Relaxed structures from a DFT study of Ga on Al's site at the top of the slip by [001] on (110) in RuAl (Pm-3m)

They can include metastable forms and reference structures, such as a clean host or a free molecule. Learned potentials proposed many of the starting structures, and made any amorphous part.

A guest at one site (Al59GaRu60, net moment 4.8 μB), relaxed in r2SCAN with the slip held:
120
Lattice="0 8.4377 0 -8.9495 0 0 -1.4916 0 21.4073" pbc="T T T"
Al -7.458 0 1.016
Al -4.475 0 1.017
Al -1.492 0 1.018
Ru -8.949 2.109 1.041
Ru -5.966 2.109 1.041
Ru -2.983 2.11 1.041
Al -7.458 4.219 1.016
Al -4.475 4.219 1.016
Al -1.492 4.219 1.016
Ru -8.949 6.328 1.041
Ru -5.966 6.328 1.041
Ru -2.983 6.328 1.041
Ru -8.949 0 3.121
Ru -5.967 0 3.12
Ru -2.983 0 3.122
Ru -8.949 4.219 3.12
Ru -5.966 4.219 3.12
Ru -2.983 4.219 3.12
Al -7.458 2.11 3.158
Al -4.475 2.109 3.158
Al -1.492 2.109 3.158
Al -7.458 6.328 3.158
Al -4.475 6.328 3.158
Al -1.492 6.329 3.158
Al -7.458 0 5.228
Al -4.477 0 5.226
Al -1.488 0 5.227
Al -7.457 4.219 5.225
Al -4.476 4.219 5.224
Al -1.49 4.219 5.224
Ru -8.95 2.109 5.266
Ru -5.966 2.109 5.266
Ru -2.984 2.109 5.267
Ru -8.95 6.329 5.266
Ru -5.966 6.329 5.266
Ru -2.984 6.328 5.267
Ru -8.946 0 7.341
Ru -5.968 0 7.34
Ru -2.983 0 7.331
Ru -8.949 4.219 7.335
Ru -5.965 4.219 7.336
Ru -2.983 4.219 7.333
Al -7.458 2.115 7.382
Al -4.476 2.108 7.385
Al -1.491 2.108 7.385
Al -7.458 6.322 7.382
Al -4.476 6.329 7.385
Al -1.491 6.329 7.385
Ga -7.458 0 9.34
Al -4.463 0 9.303
Al -1.503 0 9.303
Al -7.458 4.219 9.307
Al -4.473 4.219 9.302
Al -1.492 4.219 9.301
Ru -8.958 2.113 9.612
Ru -5.959 2.112 9.612
Ru -2.983 2.112 9.612
Ru -8.958 6.325 9.612
Ru -5.959 6.325 9.612
Ru -2.983 6.326 9.612
Ru -4.469 0 11.748
Ru -1.498 0 11.747
Ru -4.481 4.219 11.744
Ru -1.485 4.219 11.743
Ru -7.456 0 11.778
Ru -7.458 4.219 11.752
Al -8.95 2.107 12.057
Al -5.967 2.108 12.057
Al -2.984 2.114 12.056
Al -8.95 6.331 12.057
Al -5.967 6.33 12.057
Al -2.984 6.324 12.056
Al -8.951 0 13.976
Al -5.963 0 13.977
Al -2.983 0 13.976
Ru -7.459 2.108 14.027
Ru -4.475 2.111 14.025
Ru -1.493 2.11 14.025
Al -8.948 4.219 13.974
Al -5.967 4.219 13.974
Al -2.983 4.219 13.97
Ru -7.459 6.329 14.027
Ru -4.475 6.327 14.025
Ru -1.493 6.327 14.025
Ru -7.458 0 16.096
Ru -4.474 0 16.094
Ru -1.491 0 16.094
Al -8.95 2.109 16.136
Al -5.966 2.109 16.136
Al -2.984 2.109 16.136
Ru -7.458 4.219 16.094
Ru -4.474 4.219 16.092
Ru -1.491 4.219 16.092
Al -8.95 6.328 16.136
Al -5.966 6.328 16.136
Al -2.984 6.328 16.136
Al -8.95 0 18.203
Al -5.966 0 18.203
Al -2.983 0 18.202
Ru -7.458 2.11 18.241
Ru -4.475 2.11 18.241
Ru -1.492 2.109 18.241
Al -8.95 4.219 18.202
Al -5.965 4.219 18.202
Al -2.983 4.219 18.201
Ru -7.458 6.328 18.241
Ru -4.475 6.328 18.241
Ru -1.492 6.328 18.241
Ru -7.458 0 20.32
Ru -4.475 0 20.32
Ru -1.492 0 20.32
Al -8.949 2.109 20.344
Al -5.966 2.109 20.344
Al -2.983 2.109 20.344
Ru -7.458 4.219 20.319
Ru -4.475 4.219 20.32
Ru -1.492 4.219 20.32
Al -8.949 6.328 20.344
Al -5.966 6.328 20.344
Al -2.983 6.328 20.344

A guest at one site (Al59GaRu60, net moment 4.8 μB), relaxed in r2SCAN with the slip held:
120
Lattice="0 8.4377 0 -8.9495 0 0 -1.4916 0 21.4073" pbc="T T T"
Al -4.475 0 1.015
Al -1.492 0 1.015
Ru -8.949 2.109 1.043
Ru -5.967 2.109 1.042
Ru -2.983 2.109 1.044
Al -7.458 4.22 1.017
Al -4.475 4.219 1.015
Al -1.492 4.219 1.015
Ru -8.95 6.328 1.042
Ru -5.966 6.328 1.042
Ru -2.983 6.328 1.04
Al -7.458 8.437 1.017
Ru -8.951 0 3.119
Ru -5.964 0 3.119
Ru -2.983 0.001 3.12
Ru -8.951 4.218 3.119
Ru -5.964 4.218 3.119
Ru -2.983 4.218 3.12
Al -7.458 2.109 3.161
Al -4.479 2.109 3.164
Al -1.488 2.109 3.163
Al -7.458 6.328 3.161
Al -4.475 6.328 3.158
Al -1.492 6.328 3.158
Al -4.474 0.003 5.225
Al -1.491 0.003 5.225
Al -7.458 4.235 5.212
Al -4.474 4.216 5.225
Al -1.491 4.216 5.225
Al -7.458 8.422 5.212
Ru -8.94 2.109 5.279
Ru -5.977 2.109 5.28
Ru -2.983 2.109 5.263
Ru -8.956 6.328 5.27
Ru -5.96 6.328 5.27
Ru -2.983 6.328 5.267
Ru -8.946 0.004 7.335
Ru -5.968 0.004 7.335
Ru -8.946 4.215 7.335
Ru -5.968 4.215 7.335
Ru -2.983 4.224 7.336
Ru -2.983 8.432 7.336
Ga -7.459 2.109 7.412
Al -4.458 2.109 7.386
Al -1.509 2.109 7.386
Al -7.458 6.328 7.387
Al -4.478 6.328 7.389
Al -1.489 6.328 7.389
Al -4.474 0 9.302
Al -7.458 4.229 9.313
Al -4.474 4.219 9.302
Al -1.492 4.22 9.302
Al -7.458 8.428 9.313
Al -1.492 8.437 9.302
Ru -8.958 2.109 9.617
Ru -5.96 2.109 9.619
Ru -2.983 2.109 9.614
Ru -8.953 6.328 9.614
Ru -5.962 6.328 9.614
Ru -2.984 6.328 9.613
Ru -4.477 0.001 11.746
Ru -1.489 0.002 11.746
Ru -4.477 4.218 11.746
Ru -1.489 4.217 11.746
Ru -7.458 4.221 11.753
Ru -7.458 8.435 11.753
Al -8.948 2.109 12.057
Al -5.968 2.109 12.058
Al -2.984 2.109 12.058
Al -8.951 6.328 12.057
Al -5.966 6.328 12.057
Al -2.983 6.328 12.056
Al -8.949 0 13.975
Al -5.965 0 13.974
Al -2.983 0 13.972
Ru -7.459 2.109 14.026
Ru -4.475 2.109 14.025
Ru -1.492 2.109 14.025
Al -8.949 4.219 13.975
Al -5.965 4.219 13.974
Al -2.983 4.219 13.972
Ru -7.459 6.328 14.025
Ru -4.475 6.328 14.024
Ru -1.493 6.328 14.025
Ru -7.457 0 16.093
Ru -4.474 0 16.092
Ru -1.492 0 16.092
Al -8.95 2.109 16.136
Al -5.966 2.109 16.137
Al -2.984 2.109 16.136
Ru -7.457 4.219 16.093
Ru -4.474 4.219 16.092
Ru -1.492 4.219 16.092
Al -8.95 6.328 16.136
Al -5.966 6.328 16.136
Al -2.984 6.328 16.136
Al -8.95 0 18.201
Al -5.966 0 18.201
Al -2.983 0 18.201
Ru -7.458 2.109 18.241
Ru -4.475 2.109 18.242
Ru -1.492 2.109 18.241
Al -8.95 4.219 18.201
Al -5.966 4.219 18.201
Al -2.983 4.219 18.201
Ru -7.458 6.328 18.24
Ru -4.475 6.328 18.241
Ru -1.492 6.328 18.24
Ru -7.459 0 20.319
Ru -4.475 0 20.319
Ru -1.492 0 20.319
Al -8.949 2.109 20.345
Al -5.966 2.109 20.346
Al -2.983 2.109 20.346
Ru -7.459 4.219 20.319
Ru -4.475 4.219 20.319
Ru -1.492 4.219 20.319
Al -8.949 6.328 20.345
Al -5.966 6.328 20.344
Al -2.983 6.328 20.344

A guest at one site (Al59GaRu60, net moment 4.8 μB), relaxed in r2SCAN with the slip held:
120
Lattice="0 8.4377 0 -8.9495 0 0 -1.4916 0 21.4073" pbc="T T T"
Al -7.458 0 1.017
Al -4.477 0 1.017
Al -1.49 0 1.017
Ru -8.952 2.109 1.039
Ru -5.964 2.109 1.039
Ru -2.983 2.11 1.042
Al -7.458 4.219 1.018
Al -4.476 4.219 1.016
Al -1.491 4.219 1.016
Ru -8.952 6.329 1.039
Ru -5.964 6.329 1.039
Ru -2.983 6.328 1.042
Ru -8.944 0 3.126
Ru -5.971 0 3.125
Ru -2.983 0 3.114
Al -7.458 2.123 3.146
Ru -8.954 4.219 3.123
Ru -5.962 4.219 3.123
Ru -2.983 4.219 3.12
Al -7.458 6.315 3.146
Al -4.476 2.108 3.161
Al -1.49 2.107 3.161
Al -4.476 6.33 3.161
Al -1.49 6.33 3.161
Ga -7.457 0 5.227
Al -4.456 0 5.226
Al -1.51 0 5.225
Al -7.458 4.219 5.226
Al -4.478 4.219 5.226
Al -1.488 4.219 5.226
Ru -8.944 2.104 5.27
Ru -5.973 2.105 5.271
Ru -2.983 2.115 5.268
Ru -8.944 6.333 5.27
Ru -5.973 6.333 5.271
Ru -2.983 6.322 5.268
Ru -8.946 0 7.335
Ru -5.968 0 7.335
Ru -2.983 0 7.342
Ru -8.952 4.219 7.337
Ru -5.963 4.219 7.337
Ru -2.983 4.219 7.337
Al -7.459 2.119 7.404
Al -4.475 2.108 7.386
Al -1.493 2.108 7.386
Al -7.459 6.319 7.404
Al -4.475 6.33 7.386
Al -1.493 6.33 7.386
Al -7.457 0 9.305
Al -4.476 0 9.305
Al -1.49 0 9.305
Al -7.458 4.219 9.306
Al -4.472 4.219 9.306
Al -1.493 4.219 9.306
Ru -8.954 2.11 9.614
Ru -5.963 2.11 9.615
Ru -2.983 2.108 9.614
Ru -8.954 6.328 9.614
Ru -5.963 6.327 9.615
Ru -2.983 6.329 9.614
Ru -7.459 0 11.748
Ru -4.473 0 11.748
Ru -1.492 0 11.748
Ru -7.456 4.219 11.748
Ru -4.477 4.219 11.748
Ru -1.49 4.219 11.748
Al -8.95 2.109 12.057
Al -5.967 2.108 12.058
Al -2.984 2.11 12.057
Al -8.95 6.328 12.057
Al -5.967 6.329 12.058
Al -2.984 6.327 12.057
Al -8.949 0 13.974
Al -5.965 0 13.974
Al -2.983 0 13.974
Ru -7.458 2.109 14.025
Ru -4.475 2.11 14.025
Ru -1.492 2.109 14.025
Al -8.949 4.219 13.974
Al -5.966 4.219 13.974
Al -2.982 4.219 13.973
Ru -7.458 6.328 14.025
Ru -4.475 6.328 14.025
Ru -1.492 6.328 14.025
Ru -7.458 0 16.092
Ru -4.474 0 16.093
Ru -1.491 0 16.093
Al -8.95 2.11 16.135
Al -5.967 2.109 16.135
Al -2.983 2.109 16.136
Ru -7.457 4.219 16.093
Ru -4.475 4.219 16.093
Ru -1.492 4.219 16.093
Al -8.95 6.328 16.135
Al -5.967 6.328 16.135
Al -2.983 6.328 16.136
Al -8.949 0 18.201
Al -5.966 0 18.202
Al -2.983 0 18.202
Ru -7.458 2.109 18.24
Ru -4.475 2.109 18.24
Ru -1.492 2.109 18.24
Al -8.949 4.219 18.202
Al -5.966 4.219 18.202
Al -2.983 4.219 18.201
Ru -7.458 6.328 18.24
Ru -4.475 6.328 18.24
Ru -1.492 6.328 18.24
Ru -7.459 0 20.319
Ru -4.475 0 20.321
Ru -1.491 0 20.319
Al -8.949 2.111 20.344
Al -5.965 2.109 20.343
Al -2.983 2.109 20.343
Ru -7.458 4.219 20.32
Ru -4.475 4.219 20.319
Ru -1.493 4.219 20.32
Al -8.949 6.327 20.344
Al -5.965 6.329 20.343
Al -2.983 6.329 20.343

A guest at one site (Al59GaRu60, net moment 4.7 μB), relaxed in r2SCAN with the slip held:
120
Lattice="0 8.4377 0 -8.9495 0 0 -1.4916 0 21.4073" pbc="T T T"
Al -4.476 0.002 1.018
Al -1.491 0.002 1.019
Ru -8.944 2.109 1.045
Ru -5.971 2.109 1.045
Ru -2.983 2.109 1.036
Al -7.458 4.232 1.003
Al -4.476 4.217 1.018
Al -1.491 4.216 1.019
Ru -8.954 6.328 1.043
Ru -5.961 6.328 1.043
Ru -2.983 6.328 1.041
Al -7.458 8.424 1.003
Ru -8.944 0.005 3.121
Ru -5.971 0.006 3.121
Ru -8.944 4.214 3.121
Ru -5.971 4.213 3.121
Ru -2.983 4.225 3.121
Ru -2.983 8.431 3.121
Ga -7.459 2.109 3.16
Al -4.457 2.109 3.16
Al -1.51 2.109 3.159
Al -7.458 6.328 3.159
Al -4.478 6.328 3.16
Al -1.489 6.328 3.16
Al -4.476 0.002 5.225
Al -1.49 0.002 5.225
Al -7.458 4.233 5.24
Al -4.476 4.217 5.225
Al -1.49 4.217 5.225
Al -7.458 8.424 5.24
Ru -8.945 2.109 5.265
Ru -5.972 2.109 5.265
Ru -2.983 2.109 5.275
Ru -8.955 6.328 5.267
Ru -5.961 6.328 5.267
Ru -2.984 6.328 5.27
Ru -8.951 0.001 7.34
Ru -5.964 0.001 7.34
Ru -2.983 0 7.337
Ru -8.951 4.218 7.34
Ru -5.964 4.218 7.34
Ru -2.983 4.219 7.337
Al -7.459 2.109 7.389
Al -4.477 2.109 7.388
Al -1.491 2.109 7.388
Al -7.458 6.328 7.386
Al -4.476 6.328 7.39
Al -1.492 6.328 7.389
Al -7.458 -0.001 9.306
Al -4.473 0 9.306
Al -1.492 0 9.306
Al -7.458 4.219 9.306
Al -4.473 4.219 9.306
Al -1.492 4.219 9.306
Ru -8.95 2.109 9.614
Ru -5.967 2.109 9.614
Ru -2.984 2.109 9.614
Ru -8.95 6.328 9.612
Ru -5.967 6.328 9.612
Ru -2.983 6.328 9.615
Ru -7.457 0 11.748
Ru -4.474 0 11.749
Ru -1.492 0 11.749
Ru -7.457 4.219 11.748
Ru -4.474 4.219 11.749
Ru -1.492 4.219 11.749
Al -8.95 2.109 12.057
Al -5.967 2.109 12.057
Al -2.984 2.109 12.057
Al -8.95 6.328 12.056
Al -5.966 6.328 12.056
Al -2.983 6.328 12.057
Al -8.949 0 13.973
Al -5.966 0 13.974
Al -2.983 0 13.974
Ru -7.459 2.109 14.025
Ru -4.475 2.109 14.025
Ru -1.492 2.109 14.025
Al -8.949 4.219 13.973
Al -5.966 4.219 13.974
Al -2.983 4.219 13.974
Ru -7.458 6.328 14.024
Ru -4.476 6.328 14.024
Ru -1.492 6.328 14.025
Ru -7.458 0 16.092
Ru -4.475 0 16.092
Ru -1.491 0 16.092
Al -8.95 2.109 16.135
Al -5.966 2.109 16.136
Al -2.984 2.109 16.136
Ru -7.458 4.219 16.092
Ru -4.475 4.219 16.092
Ru -1.491 4.219 16.092
Al -8.95 6.328 16.135
Al -5.967 6.328 16.135
Al -2.983 6.328 16.135
Al -8.949 -0.001 18.202
Al -5.966 0 18.201
Al -2.983 0 18.2
Ru -7.458 2.109 18.24
Ru -4.475 2.109 18.241
Ru -1.491 2.109 18.24
Al -8.949 4.22 18.202
Al -5.966 4.218 18.201
Al -2.983 4.218 18.2
Ru -7.458 6.328 18.241
Ru -4.475 6.328 18.24
Ru -1.492 6.328 18.24
Ru -7.456 0 20.318
Ru -4.475 0 20.32
Ru -1.495 0.001 20.318
Al -8.949 2.109 20.343
Al -5.967 2.109 20.345
Al -2.982 2.109 20.345
Ru -7.456 4.218 20.318
Ru -4.475 4.219 20.32
Ru -1.495 4.218 20.318
Al -8.949 6.328 20.345
Al -5.967 6.328 20.343
Al -2.982 6.328 20.343

A guest at one site (Al59GaRu60, net moment 4.8 μB), relaxed in r2SCAN with the slip held:
120
Lattice="0 8.4377 0 -8.9495 0 0 -1.4916 0 21.4073" pbc="T T T"
Ga -7.459 0 1.015
Al -4.458 0 1.018
Al -1.509 0 1.017
Ru -8.945 2.105 1.042
Ru -5.97 2.105 1.042
Ru -2.983 2.115 1.042
Al -7.458 4.219 1.017
Al -4.478 4.219 1.017
Al -1.49 4.219 1.017
Ru -8.945 6.332 1.042
Ru -5.97 6.333 1.042
Ru -2.983 6.322 1.042
Ru -8.944 0 3.116
Ru -5.971 0 3.116
Ru -2.983 0 3.128
Ru -8.954 4.219 3.12
Ru -5.961 4.219 3.12
Ru -2.983 4.219 3.123
Al -7.458 2.123 3.174
Al -4.476 2.107 3.159
Al -1.491 2.107 3.159
Al -7.458 6.315 3.174
Al -4.476 6.331 3.159
Al -1.491 6.331 3.159
Al -7.458 0 5.227
Al -4.477 0 5.226
Al -1.489 0 5.226
Al -7.458 4.219 5.226
Al -4.476 4.219 5.228
Al -1.49 4.219 5.228
Ru -8.952 2.109 5.271
Ru -5.964 2.109 5.271
Ru -2.983 2.11 5.269
Ru -8.952 6.329 5.271
Ru -5.964 6.329 5.271
Ru -2.983 6.328 5.269
Ru -8.949 0 7.338
Ru -5.966 0 7.338
Ru -2.983 0 7.337
Ru -8.949 4.219 7.337
Ru -5.966 4.219 7.337
Ru -2.983 4.219 7.338
Al -7.458 2.11 7.388
Al -4.475 2.109 7.39
Al -1.493 2.109 7.39
Al -7.458 6.328 7.388
Al -4.475 6.328 7.39
Al -1.493 6.328 7.39
Al -7.458 0 9.306
Al -4.475 0 9.305
Al -1.491 0 9.305
Al -7.458 4.219 9.305
Al -4.475 4.219 9.306
Al -1.491 4.219 9.305
Ru -8.95 2.11 9.614
Ru -5.967 2.11 9.614
Ru -2.983 2.109 9.614
Ru -8.95 6.328 9.614
Ru -5.967 6.328 9.614
Ru -2.983 6.329 9.614
Ru -7.458 0 11.748
Ru -4.474 0 11.748
Ru -1.491 0 11.748
Ru -7.458 4.219 11.748
Ru -4.475 4.219 11.748
Ru -1.491 4.219 11.748
Al -8.95 2.109 12.057
Al -5.967 2.109 12.057
Al -2.983 2.11 12.057
Al -8.95 6.328 12.057
Al -5.967 6.328 12.057
Al -2.983 6.328 12.057
Al -8.949 0 13.972
Al -5.965 0 13.973
Al -2.983 0 13.973
Ru -7.459 2.109 14.024
Ru -4.475 2.11 14.024
Ru -1.492 2.11 14.024
Al -8.949 4.219 13.974
Al -5.966 4.219 13.973
Al -2.983 4.219 13.973
Ru -7.459 6.328 14.024
Ru -4.475 6.328 14.024
Ru -1.492 6.328 14.024
Ru -7.458 0 16.092
Ru -4.475 0 16.093
Ru -1.491 0 16.092
Al -8.95 2.111 16.136
Al -5.966 2.109 16.134
Al -2.984 2.109 16.134
Ru -7.457 4.219 16.092
Ru -4.474 4.219 16.092
Ru -1.492 4.219 16.092
Al -8.95 6.327 16.136
Al -5.966 6.328 16.134
Al -2.984 6.329 16.134
Al -8.949 0 18.201
Al -5.967 0 18.202
Al -2.982 0 18.202
Ru -7.455 2.109 18.238
Ru -4.475 2.11 18.241
Ru -1.494 2.108 18.238
Al -8.95 4.219 18.202
Al -5.967 4.219 18.2
Al -2.981 4.219 18.2
Ru -7.455 6.329 18.238
Ru -4.475 6.327 18.241
Ru -1.494 6.329 18.238
Ru -7.462 0 20.323
Ru -4.475 0 20.315
Ru -1.488 0 20.323
Al -8.949 2.122 20.331
Al -5.967 2.108 20.346
Al -2.982 2.108 20.346
Ru -7.454 4.219 20.321
Ru -4.475 4.219 20.319
Ru -1.496 4.219 20.321
Al -8.949 6.316 20.331
Al -5.967 6.33 20.346
Al -2.982 6.33 20.346
